Relaxed structures: ZrAu2Al

In ZrAu2Al, one Zr atom in 8 was replaced by Ti, Nb or Hf. All runs used one cell of 32 atoms, in which the atoms and the lattice relaxed.

ZrAu2Al (Fm-3m), relaxed in r2SCAN:
{"group": "Fm-3m", "cell": {"a": 6.61}, "sites": [["Al", "4b", 0, 0, 0.5], ["Au", "8c", 0.25, 0.25, 0.25], ["Zr", "4a", 0, 0, 0]]}

ZrAu2Al (Fm-3m), relaxed in r2SCAN+rVV10:
{"group": "Fm-3m", "cell": {"a": 6.587}, "sites": [["Al", "4b", 0, 0, 0.5], ["Au", "8c", 0.25, 0.25, 0.25], ["Zr", "4a", 0, 0, 0]]}

Ti substituting for Zr in ZrAu2Al (Fm-3m), 1 in 8, relaxed in r2SCAN:
{"group": "Fm-3m", "cell": {"a": 13.171}, "sites": [["Al", "8c", 0.25, 0.25, 0.25], ["Al", "24e", 0, 0, 0.2505], ["Au", "32f", 0.1196, 0.1196, 0.1196], ["Au", "32f", 0.1263, 0.1263, 0.3737], ["Ti", "4a", 0, 0, 0], ["Zr", "4b", 0, 0, 0.5], ["Zr", "24d", 0, 0.25, 0.25]]}

Ti substituting for Zr in ZrAu2Al (Fm-3m), 1 in 8, relaxed in PBEsol:
{"group": "Fm-3m", "cell": {"a": 13.091}, "sites": [["Al", "8c", 0.25, 0.25, 0.25], ["Al", "24e", 0, 0, 0.2504], ["Au", "32f", 0.1199, 0.1199, 0.1199], ["Au", "32f", 0.1261, 0.1261, 0.3739], ["Ti", "4a", 0, 0, 0], ["Zr", "4b", 0, 0, 0.5], ["Zr", "24d", 0, 0.25, 0.25]]}

Ti substituting for Zr in ZrAu2Al (Fm-3m), 1 in 8, relaxed in r2SCAN+rVV10:
{"group": "Fm-3m", "cell": {"a": 13.126}, "sites": [["Al", "8c", 0.25, 0.25, 0.25], ["Al", "24e", 0, 0, 0.2505], ["Au", "32f", 0.1197, 0.1197, 0.1197], ["Au", "32f", 0.1262, 0.1262, 0.3738], ["Ti", "4a", 0, 0, 0], ["Zr", "4b", 0, 0, 0.5], ["Zr", "24d", 0, 0.25, 0.25]]}

Ti substituting for Zr in ZrAu2Al (Fm-3m), 1 in 8, relaxed in HSE06:
{"group": "Fm-3m", "cell": {"a": 13.163}, "sites": [["Al", "8c", 0.25, 0.25, 0.25], ["Al", "24e", 0, 0, 0.2508], ["Au", "32f", 0.1198, 0.1198, 0.1198], ["Au", "32f", 0.1262, 0.1262, 0.3738], ["Ti", "4a", 0, 0, 0], ["Zr", "4b", 0, 0, 0.5], ["Zr", "24d", 0, 0.25, 0.25]]}

Nb substituting for Zr in ZrAu2Al (Fm-3m), 1 in 8, relaxed in r2SCAN:
{"group": "Fm-3m", "cell": {"a": 13.193}, "sites": [["Al", "8c", 0.25, 0.25, 0.25], ["Al", "24e", 0, 0, 0.2486], ["Au", "32f", 0.1238, 0.1238, 0.1238], ["Au", "32f", 0.125, 0.125, 0.375], ["Nb", "4a", 0, 0, 0], ["Zr", "4b", 0, 0, 0.5], ["Zr", "24d", 0, 0.25, 0.25]]}

Nb substituting for Zr in ZrAu2Al (Fm-3m), 1 in 8, relaxed in PBEsol:
{"group": "Fm-3m", "cell": {"a": 13.111}, "sites": [["Al", "8c", 0.25, 0.25, 0.25], ["Al", "24e", 0, 0, 0.2483], ["Au", "32f", 0.1239, 0.1239, 0.1239], ["Au", "32f", 0.125, 0.125, 0.375], ["Nb", "4a", 0, 0, 0], ["Zr", "4b", 0, 0, 0.5], ["Zr", "24d", 0, 0.25, 0.25]]}

Nb substituting for Zr in ZrAu2Al (Fm-3m), 1 in 8, relaxed in r2SCAN+rVV10:
{"group": "Fm-3m", "cell": {"a": 13.147}, "sites": [["Al", "8c", 0.25, 0.25, 0.25], ["Al", "24e", 0, 0, 0.2485], ["Au", "32f", 0.124, 0.124, 0.124], ["Au", "32f", 0.125, 0.125, 0.375], ["Nb", "4a", 0, 0, 0], ["Zr", "4b", 0, 0, 0.5], ["Zr", "24d", 0, 0.25, 0.25]]}

Nb substituting for Zr in ZrAu2Al (Fm-3m), 1 in 8, relaxed in HSE06:
{"group": "Fm-3m", "cell": {"a": 13.184}, "sites": [["Al", "8c", 0.25, 0.25, 0.25], ["Al", "24e", 0, 0, 0.2492], ["Au", "32f", 0.1237, 0.1237, 0.1237], ["Au", "32f", 0.1251, 0.1251, 0.3749], ["Nb", "4a", 0, 0, 0], ["Zr", "4b", 0, 0, 0.5], ["Zr", "24d", 0, 0.25, 0.25]]}

Hf substituting for Zr in ZrAu2Al (Fm-3m), 1 in 8, relaxed in r2SCAN:
{"group": "Fm-3m", "cell": {"a": 13.211}, "sites": [["Al", "8c", 0.25, 0.25, 0.25], ["Al", "24e", 0, 0, 0.2507], ["Au", "32f", 0.123, 0.123, 0.123], ["Au", "32f", 0.1256, 0.1256, 0.3744], ["Hf", "4a", 0, 0, 0], ["Zr", "4b", 0, 0, 0.5], ["Zr", "24d", 0, 0.25, 0.25]]}

Hf substituting for Zr in ZrAu2Al (Fm-3m), 1 in 8, relaxed in PBEsol:
{"group": "Fm-3m", "cell": {"a": 13.132}, "sites": [["Al", "8c", 0.25, 0.25, 0.25], ["Al", "24e", 0, 0, 0.2509], ["Au", "32f", 0.1232, 0.1232, 0.1232], ["Au", "32f", 0.1255, 0.1255, 0.3745], ["Hf", "4a", 0, 0, 0], ["Zr", "4b", 0, 0, 0.5], ["Zr", "24d", 0, 0.25, 0.25]]}

Hf substituting for Zr in ZrAu2Al (Fm-3m), 1 in 8, relaxed in r2SCAN+rVV10:
{"group": "Fm-3m", "cell": {"a": 13.165}, "sites": [["Al", "8c", 0.25, 0.25, 0.25], ["Al", "24e", 0, 0, 0.2507], ["Au", "32f", 0.1231, 0.1231, 0.1231], ["Au", "32f", 0.1255, 0.1255, 0.3745], ["Hf", "4a", 0, 0, 0], ["Zr", "4b", 0, 0, 0.5], ["Zr", "24d", 0, 0.25, 0.25]]}

Hf substituting for Zr in ZrAu2Al (Fm-3m), 1 in 8, relaxed in HSE06:
{"group": "Fm-3m", "cell": {"a": 13.206}, "sites": [["Al", "8c", 0.25, 0.25, 0.25], ["Al", "24e", 0, 0, 0.2506], ["Au", "32f", 0.1235, 0.1235, 0.1235], ["Au", "32f", 0.1254, 0.1254, 0.3746], ["Hf", "4a", 0, 0, 0], ["Zr", "4b", 0, 0, 0.5], ["Zr", "24d", 0, 0.25, 0.25]]}
